Relaxed point defects in Ta2Ge (Pnma)

Each is one defect in a periodic cell, named by the atoms that it adds and removes. Nearby atoms may have rearranged, and its site needn't be the most stable one. Unless it was free, the lattice is the bulk crystal's, which may come from another functional.

One Ta vacancy (Ge16Ta31), relaxed in r2SCAN:
47
Lattice="-6.8039 -7.0437 0 6.8039 -7.0437 0 6.8039 0 8.4434" pbc="T T T"
Ta 2.441 -7.882 0.5
Ta 2.441 -4.444 0.5
Ta 2.462 -11.447 0.588
Ta -4.342 -7.923 0.588
Ge -1.659 -7.942 1.182
Ge 5.107 -7.928 1.21
Ge -1.659 -4.384 1.182
Ge 5.107 -4.398 1.21
Ta 0.331 -6.163 1.425
Ta 0.349 -9.705 1.458
Ta 7.106 -6.163 1.487
Ta 0.349 -2.622 1.458
Ta -3.024 -6.163 2.738
Ta 3.716 -9.702 2.789
Ta 3.762 -6.163 2.821
Ta 3.716 -2.625 2.789
Ge 1.745 -7.913 3.012
Ge 1.745 -4.413 3.012
Ge 1.705 -11.607 3.204
Ge 8.509 -7.763 3.204
Ta -0.916 -7.923 3.686
Ta 5.904 -7.923 3.705
Ta -0.916 -4.404 3.686
Ta 5.904 -4.404 3.705
Ta 7.778 -9.726 4.748
Ta 0.974 -9.645 4.748
Ta 0.968 -6.163 4.765
Ge 5.072 -13.207 5.386
Ge 5.109 -9.686 5.409
Ge 5.239 -6.163 5.43
Ge 5.109 -2.64 5.409
Ta 3.109 -11.414 5.626
Ta 9.913 -7.956 5.626
Ta 3.123 -7.889 5.663
Ta 3.123 -4.437 5.663
Ta 6.5 -11.462 7.012
Ta -0.304 -7.908 7.012
Ge 8.472 -6.163 7.018
Ta 6.493 -7.959 7.061
Ta 6.493 -4.367 7.061
Ge 1.706 -9.662 7.253
Ge 8.51 -9.708 7.253
Ge 1.708 -6.163 7.281
Ta 4.35 -9.696 7.912
Ta 4.369 -6.163 7.908
Ta 11.145 -6.163 7.901
Ta 4.35 -2.631 7.912
